Relaxed structures from a DFT study of the fcc Cu(111) / 3 O atoms per nm² / fcc Cu(111) junction

They can include metastable forms and reference structures, such as a clean host or a free molecule. Learned potentials proposed many of the starting structures, and made any amorphous part.

One of the parted halves (Cu71O2), relaxed in r2SCAN with the first 24 atoms held:
73
Lattice="8.7589 0 0 -4.3794 7.5854 0 0 0 32" pbc="T T F"
Cu 2.92 0 6.5
Cu 7.299 0 6.5
Cu 0.73 1.264 6.5
Cu 5.109 1.264 6.5
Cu -1.46 2.528 6.5
Cu 2.92 2.528 6.5
Cu 0.73 3.793 6.5
Cu 5.109 3.793 6.5
Cu -1.46 5.057 6.5
Cu 2.92 5.057 6.5
Cu -3.65 6.321 6.5
Cu 0.73 6.321 6.5
Cu 1.46 0 8.564
Cu 5.839 0 8.564
Cu -0.73 1.264 8.564
Cu 3.65 1.264 8.564
Cu 1.46 2.528 8.564
Cu 5.839 2.528 8.564
Cu -0.73 3.793 8.564
Cu 3.65 3.793 8.564
Cu -2.92 5.057 8.564
Cu 1.46 5.057 8.564
Cu -0.73 6.321 8.564
Cu 3.65 6.321 8.564
Cu 0.001 0.004 10.628
Cu 2.192 1.261 10.624
Cu 6.57 1.265 10.617
Cu 0.007 2.532 10.621
Cu 4.381 2.526 10.617
Cu -2.187 3.793 10.616
Cu 2.195 3.793 10.628
Cu 0.007 5.053 10.621
Cu 4.381 5.06 10.617
Cu -2.189 6.321 10.617
Cu 2.192 6.324 10.624
Cu 0.001 7.582 10.628
Cu 7.305 0.007 12.696
Cu 0.738 1.276 12.696
Cu 5.116 1.258 12.674
Cu -1.445 2.526 12.675
Cu 2.93 2.528 12.694
Cu 0.747 3.793 12.691
Cu 5.113 3.793 12.67
Cu -1.445 5.06 12.674
Cu 2.93 5.058 12.694
Cu -3.643 6.328 12.674
Cu 0.738 6.31 12.696
Cu -1.454 7.579 12.695
Cu 1.464 0.016 14.74
Cu 3.647 1.265 14.739
Cu 5.849 2.522 14.693
Cu -0.693 3.793 14.733
Cu -2.909 5.064 14.693
Cu 3.647 6.322 14.739
Cu 1.464 7.57 14.74
Cu -0.715 1.255 14.787
Cu 1.461 2.545 14.777
Cu 3.64 3.793 14.772
Cu 1.462 5.041 14.776
Cu -0.715 6.332 14.786
Cu 5.136 1.293 16.72
Cu 7.28 2.55 16.727
Cu 5.163 3.793 16.738
Cu -1.479 5.036 16.727
Cu -3.623 6.293 16.72
Cu 0.651 1.282 16.839
Cu 3.004 2.585 16.837
Cu 3.004 5.002 16.837
Cu 0.651 6.303 16.839
Cu 7.323 0.058 16.876
Cu -1.436 7.528 16.876
O 2.168 1.316 17.886
O 2.168 6.272 17.887

One of the parted halves (Cu48), relaxed in r2SCAN with the first 24 atoms held:
48
Lattice="8.7589 0 0 -4.3794 7.5854 0 0 0 32" pbc="T T F"
Cu 2.981 0.003 23.082
Cu 7.361 0.003 23.082
Cu 0.792 1.267 23.082
Cu 5.171 1.267 23.082
Cu -1.398 2.531 23.082
Cu 2.981 2.531 23.082
Cu 0.792 3.796 23.082
Cu 5.171 3.796 23.082
Cu -1.398 5.06 23.082
Cu 2.981 5.06 23.082
Cu -3.588 6.324 23.082
Cu 0.792 6.324 23.082
Cu 0.062 0.003 25.146
Cu 4.441 0.003 25.146
Cu 2.251 1.267 25.146
Cu 6.631 1.267 25.146
Cu 0.062 2.531 25.146
Cu 4.441 2.531 25.146
Cu -2.128 3.796 25.146
Cu 2.251 3.796 25.146
Cu 0.062 5.06 25.146
Cu 4.441 5.06 25.146
Cu -2.128 6.324 25.146
Cu 2.251 6.324 25.146
Cu 0.079 0.003 18.994
Cu 4.459 0.003 18.994
Cu 2.269 1.267 18.994
Cu 6.648 1.267 18.994
Cu 0.079 2.531 18.994
Cu 4.459 2.531 18.994
Cu -2.11 3.796 18.994
Cu 2.269 3.795 18.994
Cu 0.079 5.06 18.994
Cu 4.458 5.06 18.994
Cu -2.111 6.324 18.994
Cu 2.269 6.324 18.994
Cu 1.532 0.003 21.032
Cu 5.911 0.003 21.031
Cu -0.658 1.267 21.031
Cu 3.721 1.267 21.032
Cu 1.532 2.531 21.031
Cu 5.911 2.531 21.032
Cu -0.658 3.796 21.031
Cu 3.721 3.796 21.031
Cu -2.848 5.06 21.032
Cu 1.532 5.06 21.032
Cu -0.658 6.324 21.032
Cu 3.721 6.324 21.032

One of the parted halves (Cu72), relaxed in r2SCAN with the first 24 atoms held:
72
Lattice="8.7589 0 0 -4.3794 7.5854 0 0 0 32" pbc="T T F"
Cu 2.92 0 6.5
Cu 7.299 0 6.5
Cu 0.73 1.264 6.5
Cu 5.109 1.264 6.5
Cu -1.46 2.528 6.5
Cu 2.92 2.528 6.5
Cu 0.73 3.793 6.5
Cu 5.109 3.793 6.5
Cu -1.46 5.057 6.5
Cu 2.92 5.057 6.5
Cu -3.65 6.321 6.5
Cu 0.73 6.321 6.5
Cu 1.46 0 8.564
Cu 5.839 0 8.564
Cu -0.73 1.264 8.564
Cu 3.65 1.264 8.564
Cu 1.46 2.528 8.564
Cu 5.839 2.528 8.564
Cu -0.73 3.793 8.564
Cu 3.65 3.793 8.564
Cu -2.92 5.057 8.564
Cu 1.46 5.057 8.564
Cu -0.73 6.321 8.564
Cu 3.65 6.321 8.564
Cu 0.001 0.001 10.621
Cu 4.38 0.001 10.622
Cu 2.19 1.265 10.621
Cu 6.569 1.266 10.621
Cu 0.001 2.529 10.622
Cu 4.38 2.53 10.621
Cu -2.19 3.794 10.621
Cu 2.19 3.794 10.622
Cu 0.001 5.058 10.621
Cu 4.38 5.058 10.621
Cu -2.189 6.322 10.621
Cu 2.19 6.322 10.621
Cu 2.93 0.002 12.683
Cu 7.31 0.002 12.683
Cu 0.741 1.266 12.683
Cu 5.121 1.266 12.683
Cu -1.449 2.531 12.683
Cu 2.931 2.53 12.683
Cu 0.741 3.795 12.683
Cu 5.12 3.794 12.683
Cu -1.449 5.059 12.683
Cu 2.93 5.059 12.683
Cu -3.638 6.323 12.683
Cu 0.741 6.323 12.683
Cu 1.473 0.003 14.746
Cu 5.853 0.003 14.746
Cu -0.717 1.267 14.746
Cu 3.663 1.267 14.746
Cu 1.473 2.532 14.747
Cu 5.853 2.531 14.746
Cu -0.717 3.796 14.746
Cu 3.663 3.796 14.747
Cu -2.907 5.06 14.746
Cu 1.473 5.06 14.747
Cu -0.717 6.324 14.746
Cu 3.663 6.324 14.747
Cu 2.936 0.004 16.792
Cu 7.315 0.004 16.792
Cu 0.746 1.267 16.791
Cu 5.125 1.267 16.791
Cu -1.444 2.532 16.792
Cu 2.936 2.532 16.792
Cu 0.746 3.796 16.792
Cu 5.126 3.796 16.791
Cu -1.444 5.06 16.791
Cu 2.936 5.06 16.791
Cu -3.633 6.324 16.791
Cu 0.746 6.324 16.791

One of the parted halves (Cu47O2), relaxed in r2SCAN with the first 24 atoms held:
49
Lattice="8.7589 0 0 -4.3794 7.5854 0 0 0 32" pbc="T T F"
Cu 2.981 0.003 23.082
Cu 7.361 0.003 23.082
Cu 0.792 1.267 23.082
Cu 5.171 1.267 23.082
Cu -1.398 2.531 23.082
Cu 2.981 2.531 23.082
Cu 0.792 3.796 23.082
Cu 5.171 3.796 23.082
Cu -1.398 5.06 23.082
Cu 2.981 5.06 23.082
Cu -3.588 6.324 23.082
Cu 0.792 6.324 23.082
Cu 0.062 0.003 25.146
Cu 4.441 0.003 25.146
Cu 2.251 1.267 25.146
Cu 6.631 1.267 25.146
Cu 0.062 2.531 25.146
Cu 4.441 2.531 25.146
Cu -2.128 3.796 25.146
Cu 2.251 3.796 25.146
Cu 0.062 5.06 25.146
Cu 4.441 5.06 25.146
Cu -2.128 6.324 25.146
Cu 2.251 6.324 25.146
O 1.478 0.075 17.872
O 1.475 4.985 17.874
Cu 8.733 0.005 18.941
Cu 2.343 1.314 18.94
Cu 2.344 3.746 18.939
Cu -0.025 5.056 18.945
Cu -2.111 6.282 18.889
Cu 2.269 6.365 18.886
Cu 4.467 0.026 19.038
Cu 4.491 2.53 19.044
Cu 4.467 5.035 19.038
Cu 6.614 1.276 19.059
Cu -2.144 3.786 19.061
Cu 1.518 0.013 21.039
Cu -0.644 1.284 21.013
Cu 3.703 1.266 21.044
Cu 1.528 2.532 20.995
Cu -0.645 3.779 21.015
Cu 3.703 3.795 21.043
Cu -2.847 5.074 21.038
Cu 1.519 5.051 21.04
Cu -0.679 6.304 21.015
Cu 3.701 6.343 21.014
Cu 1.533 7.574 21.037
Cu 5.927 2.531 21.072

One of the parted halves (Cu60O), relaxed in r2SCAN with the first 24 atoms held:
61
Lattice="8.7589 0 0 -4.3794 7.5854 0 0 0 32" pbc="T T F"
Cu 2.92 0 6.5
Cu 7.299 0 6.5
Cu 0.73 1.264 6.5
Cu 5.109 1.264 6.5
Cu -1.46 2.528 6.5
Cu 2.92 2.528 6.5
Cu 0.73 3.793 6.5
Cu 5.109 3.793 6.5
Cu -1.46 5.057 6.5
Cu 2.92 5.057 6.5
Cu -3.65 6.321 6.5
Cu 0.73 6.321 6.5
Cu 1.46 0 8.564
Cu 5.839 0 8.564
Cu -0.73 1.264 8.564
Cu 3.65 1.264 8.564
Cu 1.46 2.528 8.564
Cu 5.839 2.528 8.564
Cu -0.73 3.793 8.564
Cu 3.65 3.793 8.564
Cu -2.92 5.057 8.564
Cu 1.46 5.057 8.564
Cu -0.73 6.321 8.564
Cu 3.65 6.321 8.564
Cu 4.384 0.001 10.629
Cu 8.753 0.001 10.625
Cu 2.197 1.261 10.62
Cu 6.569 1.263 10.622
Cu 0.003 2.528 10.621
Cu 4.384 2.525 10.62
Cu -2.182 3.802 10.625
Cu 2.198 3.784 10.625
Cu 0.004 5.062 10.62
Cu 4.383 5.058 10.621
Cu -2.182 6.326 10.62
Cu 2.19 6.324 10.622
Cu 2.936 0.001 12.702
Cu 7.287 0.001 12.702
Cu 0.743 1.265 12.661
Cu 5.113 1.258 12.699
Cu -1.457 2.526 12.663
Cu 2.937 2.512 12.705
Cu 0.734 3.8 12.662
Cu 5.114 3.788 12.662
Cu -1.442 5.076 12.705
Cu 2.922 5.062 12.663
Cu -3.636 6.323 12.661
Cu 0.733 6.329 12.699
Cu 1.427 0.001 14.693
Cu -0.71 1.274 14.701
Cu 1.447 2.54 14.704
Cu 5.86 2.561 14.697
Cu -0.727 3.776 14.706
Cu 3.652 3.811 14.706
Cu 1.48 5.026 14.696
Cu 5.827 5.048 14.704
Cu 3.669 6.314 14.701
Cu 5.924 0.001 14.813
Cu 3.613 1.333 14.821
Cu -0.767 6.254 14.822
O 4.387 0.001 15.883

One of the parted halves (Cu60O), relaxed in r2SCAN with the first 24 atoms held:
61
Lattice="8.7589 0 0 -4.3794 7.5854 0 0 0 32" pbc="T T F"
Cu 2.92 0 6.5
Cu 7.299 0 6.5
Cu 0.73 1.264 6.5
Cu 5.109 1.264 6.5
Cu -1.46 2.528 6.5
Cu 2.92 2.528 6.5
Cu 0.73 3.793 6.5
Cu 5.109 3.793 6.5
Cu -1.46 5.057 6.5
Cu 2.92 5.057 6.5
Cu -3.65 6.321 6.5
Cu 0.73 6.321 6.5
Cu 1.46 0 8.564
Cu 5.839 0 8.564
Cu -0.73 1.264 8.564
Cu 3.65 1.264 8.564
Cu 1.46 2.528 8.564
Cu 5.839 2.528 8.564
Cu -0.73 3.793 8.564
Cu 3.65 3.793 8.564
Cu -2.92 5.057 8.564
Cu 1.46 5.057 8.564
Cu -0.73 6.321 8.564
Cu 3.65 6.321 8.564
Cu 2.197 1.255 10.625
Cu 6.576 1.273 10.625
Cu 0.003 2.532 10.62
Cu 4.382 2.529 10.621
Cu -2.183 3.796 10.62
Cu 2.189 3.795 10.622
Cu 0.004 5.057 10.629
Cu 4.373 5.057 10.625
Cu -2.183 6.317 10.62
Cu 2.189 6.319 10.622
Cu -4.377 7.584 10.621
Cu 0.003 7.581 10.62
Cu 0.732 1.269 12.662
Cu 5.112 1.258 12.662
Cu -1.444 2.546 12.705
Cu 2.921 2.532 12.663
Cu 0.732 3.799 12.699
Cu 5.121 3.793 12.661
Cu -1.445 5.056 12.702
Cu 2.906 5.056 12.702
Cu -3.638 6.32 12.661
Cu 0.731 6.314 12.699
Cu -1.444 7.567 12.705
Cu 2.92 7.581 12.663
Cu 1.445 0.009 14.704
Cu 5.857 0.031 14.696
Cu 8.029 1.246 14.706
Cu 3.65 1.281 14.706
Cu 1.477 2.496 14.696
Cu 5.824 2.517 14.704
Cu 3.667 3.783 14.701
Cu 5.804 5.056 14.693
Cu 3.666 6.329 14.701
Cu -0.77 3.724 14.821
Cu 1.541 5.056 14.813
Cu -0.77 6.388 14.821
O 0.003 5.056 15.882

One of the parted halves (Cu59O), relaxed in r2SCAN with the first 24 atoms held:
60
Lattice="8.7589 0 0 -4.3794 7.5854 0 0 0 32" pbc="T T F"
Cu 2.981 0.003 23.082
Cu 7.361 0.003 23.082
Cu 0.792 1.267 23.082
Cu 5.171 1.267 23.082
Cu -1.398 2.531 23.082
Cu 2.981 2.531 23.082
Cu 0.792 3.796 23.082
Cu 5.171 3.796 23.082
Cu -1.398 5.06 23.082
Cu 2.981 5.06 23.082
Cu -3.588 6.324 23.082
Cu 0.792 6.324 23.082
Cu 0.062 0.003 25.146
Cu 4.441 0.003 25.146
Cu 2.251 1.267 25.146
Cu 6.631 1.267 25.146
Cu 0.062 2.531 25.146
Cu 4.441 2.531 25.146
Cu -2.128 3.796 25.146
Cu 2.251 3.796 25.146
Cu 0.062 5.06 25.146
Cu 4.441 5.06 25.146
Cu -2.128 6.324 25.146
Cu 2.251 6.324 25.146
O 3.645 3.795 15.816
Cu 5.244 3.795 16.818
Cu 2.95 2.439 16.87
Cu 2.949 5.151 16.87
Cu 7.364 0.028 16.958
Cu 0.781 1.233 16.977
Cu 5.191 1.242 16.959
Cu -1.389 2.52 16.976
Cu -1.389 5.071 16.976
Cu -3.568 6.349 16.959
Cu 0.781 6.358 16.977
Cu -1.394 7.562 16.957
Cu -2.132 3.795 18.942
Cu 2.244 3.795 18.921
Cu 0.069 0.001 18.996
Cu 4.448 0.005 18.996
Cu 2.265 1.286 18.957
Cu 6.639 1.277 18.998
Cu 4.44 2.541 18.959
Cu 0.087 2.553 18.954
Cu 0.087 5.038 18.954
Cu 4.44 5.05 18.959
Cu -2.12 6.314 18.998
Cu 2.265 6.304 18.957
Cu 1.534 0.008 21.029
Cu -0.66 1.272 21.028
Cu 3.718 1.268 21.031
Cu 1.529 2.536 21.02
Cu 5.901 2.539 21.026
Cu -0.672 3.796 21.014
Cu 3.711 3.796 21.018
Cu -2.859 5.053 21.026
Cu 1.529 5.055 21.02
Cu -0.66 6.319 21.028
Cu 3.718 6.323 21.031
Cu 1.533 7.582 21.028

One of the parted halves (Cu59O2), relaxed in r2SCAN with the first 24 atoms held:
61
Lattice="8.7589 0 0 -4.3794 7.5854 0 0 0 32" pbc="T T F"
Cu 2.981 0.003 23.082
Cu 7.361 0.003 23.082
Cu 0.792 1.267 23.082
Cu 5.171 1.267 23.082
Cu -1.398 2.531 23.082
Cu 2.981 2.531 23.082
Cu 0.792 3.796 23.082
Cu 5.171 3.796 23.082
Cu -1.398 5.06 23.082
Cu 2.981 5.06 23.082
Cu -3.588 6.324 23.082
Cu 0.792 6.324 23.082
Cu 0.062 0.003 25.146
Cu 4.441 0.003 25.146
Cu 2.251 1.267 25.146
Cu 6.631 1.267 25.146
Cu 0.062 2.531 25.146
Cu 4.441 2.531 25.146
Cu -2.128 3.796 25.146
Cu 2.251 3.796 25.146
Cu 0.062 5.06 25.146
Cu 4.441 5.06 25.146
Cu -2.128 6.324 25.146
Cu 2.251 6.324 25.146
O 3.669 3.792 15.839
O 0.076 7.545 15.752
Cu 5.225 1.299 16.837
Cu 5.255 3.802 16.843
Cu -1.453 7.576 16.84
Cu 2.893 2.488 16.902
Cu 2.97 5.136 16.901
Cu 0.831 6.313 16.929
Cu 7.397 0.033 16.982
Cu 0.766 1.237 17.005
Cu -1.365 2.539 16.993
Cu -1.395 5.051 16.996
Cu -3.581 6.348 16.992
Cu 2.27 1.263 18.95
Cu 4.452 2.529 18.941
Cu 2.248 3.785 18.938
Cu 0.105 5.041 18.949
Cu 4.455 0.004 18.975
Cu 6.623 1.282 18.979
Cu 0.092 2.554 18.972
Cu -2.123 3.804 18.955
Cu 4.445 5.047 18.982
Cu -2.105 6.334 18.983
Cu 2.258 6.297 18.959
Cu -4.319 7.584 19.016
Cu 1.533 0.005 21.035
Cu -0.663 1.274 21.027
Cu 3.72 1.265 21.023
Cu 1.532 2.532 21.021
Cu 5.902 2.54 21.024
Cu -0.668 3.798 21.017
Cu 3.712 3.792 21.019
Cu -2.854 5.057 21.026
Cu 1.531 5.053 21.029
Cu -0.656 6.322 21.024
Cu 3.716 6.322 21.034
Cu 1.534 7.585 21.024

One of the parted halves (Cu60O2), relaxed in r2SCAN with the first 24 atoms held:
62
Lattice="8.7589 0 0 -4.3794 7.5854 0 0 0 32" pbc="T T F"
Cu 2.92 0 6.5
Cu 7.299 0 6.5
Cu 0.73 1.264 6.5
Cu 5.109 1.264 6.5
Cu -1.46 2.528 6.5
Cu 2.92 2.528 6.5
Cu 0.73 3.793 6.5
Cu 5.109 3.793 6.5
Cu -1.46 5.057 6.5
Cu 2.92 5.057 6.5
Cu -3.65 6.321 6.5
Cu 0.73 6.321 6.5
Cu 1.46 0 8.564
Cu 5.839 0 8.564
Cu -0.73 1.264 8.564
Cu 3.65 1.264 8.564
Cu 1.46 2.528 8.564
Cu 5.839 2.528 8.564
Cu -0.73 3.793 8.564
Cu 3.65 3.793 8.564
Cu -2.92 5.057 8.564
Cu 1.46 5.057 8.564
Cu -0.73 6.321 8.564
Cu 3.65 6.321 8.564
Cu 0.009 0 10.621
Cu 4.385 0 10.614
Cu 2.197 1.276 10.623
Cu 6.585 1.259 10.621
Cu 0.007 2.529 10.626
Cu 4.375 2.534 10.622
Cu -2.185 3.791 10.622
Cu 2.195 3.795 10.622
Cu -0.004 5.052 10.622
Cu 4.386 5.057 10.626
Cu -2.183 6.31 10.623
Cu 2.206 6.327 10.621
Cu 2.925 0.001 12.638
Cu 5.124 1.271 12.637
Cu 0.744 6.316 12.636
Cu 7.333 0.001 12.727
Cu 0.736 1.271 12.681
Cu -1.441 2.53 12.682
Cu 2.921 2.548 12.724
Cu 0.738 3.786 12.68
Cu 5.118 3.8 12.68
Cu -1.458 5.039 12.724
Cu 2.939 5.056 12.682
Cu -3.643 6.316 12.681
Cu 1.505 0.001 14.657
Cu 5.818 0.001 14.68
Cu 3.674 1.239 14.68
Cu 5.829 2.496 14.657
Cu 1.449 5.091 14.656
Cu -0.706 6.349 14.679
Cu 7.994 1.215 14.808
Cu 1.536 2.516 14.802
Cu 3.637 3.726 14.809
Cu -0.743 3.862 14.809
Cu -2.843 5.072 14.801
Cu 3.614 6.373 14.808
O 0.011 2.533 15.874
O 4.39 5.055 15.873

One of the parted halves (Cu59), relaxed in r2SCAN with the first 24 atoms held:
59
Lattice="8.7589 0 0 -4.3794 7.5854 0 0 0 32" pbc="T T F"
Cu 2.981 0.003 23.082
Cu 7.361 0.003 23.082
Cu 0.792 1.267 23.082
Cu 5.171 1.267 23.082
Cu -1.398 2.531 23.082
Cu 2.981 2.531 23.082
Cu 0.792 3.796 23.082
Cu 5.171 3.796 23.082
Cu -1.398 5.06 23.082
Cu 2.981 5.06 23.082
Cu -3.588 6.324 23.082
Cu 0.792 6.324 23.082
Cu 0.062 0.003 25.146
Cu 4.441 0.003 25.146
Cu 2.251 1.267 25.146
Cu 6.631 1.267 25.146
Cu 0.062 2.531 25.146
Cu 4.441 2.531 25.146
Cu -2.128 3.796 25.146
Cu 2.251 3.796 25.146
Cu 0.062 5.06 25.146
Cu 4.441 5.06 25.146
Cu -2.128 6.324 25.146
Cu 2.251 6.324 25.146
Cu 2.972 0.001 16.939
Cu 7.352 0.004 16.937
Cu 5.161 1.266 16.931
Cu 5.157 3.795 16.937
Cu -3.599 6.323 16.933
Cu 0.783 1.244 16.965
Cu -1.427 2.522 16.966
Cu 2.988 2.522 16.963
Cu -1.428 5.069 16.966
Cu 2.987 5.07 16.964
Cu 0.783 6.347 16.964
Cu 0.073 2.554 18.938
Cu 2.228 3.798 18.944
Cu 0.071 5.041 18.939
Cu 0.058 0.007 18.987
Cu 4.437 0 18.988
Cu 2.244 1.279 18.977
Cu 6.634 1.267 18.987
Cu 4.438 2.533 18.984
Cu -2.12 3.796 18.977
Cu 4.436 5.058 18.986
Cu -2.129 6.325 18.987
Cu 2.243 6.317 18.977
Cu 1.522 0.004 21.032
Cu 5.903 0.005 21.032
Cu -0.665 1.275 21.031
Cu 3.708 1.265 21.031
Cu 1.518 2.535 21.023
Cu 5.896 2.535 21.032
Cu -0.668 3.795 21.023
Cu 3.703 3.796 21.03
Cu -2.862 5.057 21.033
Cu 1.518 5.06 21.021
Cu -0.667 6.318 21.03
Cu 3.708 6.329 21.031
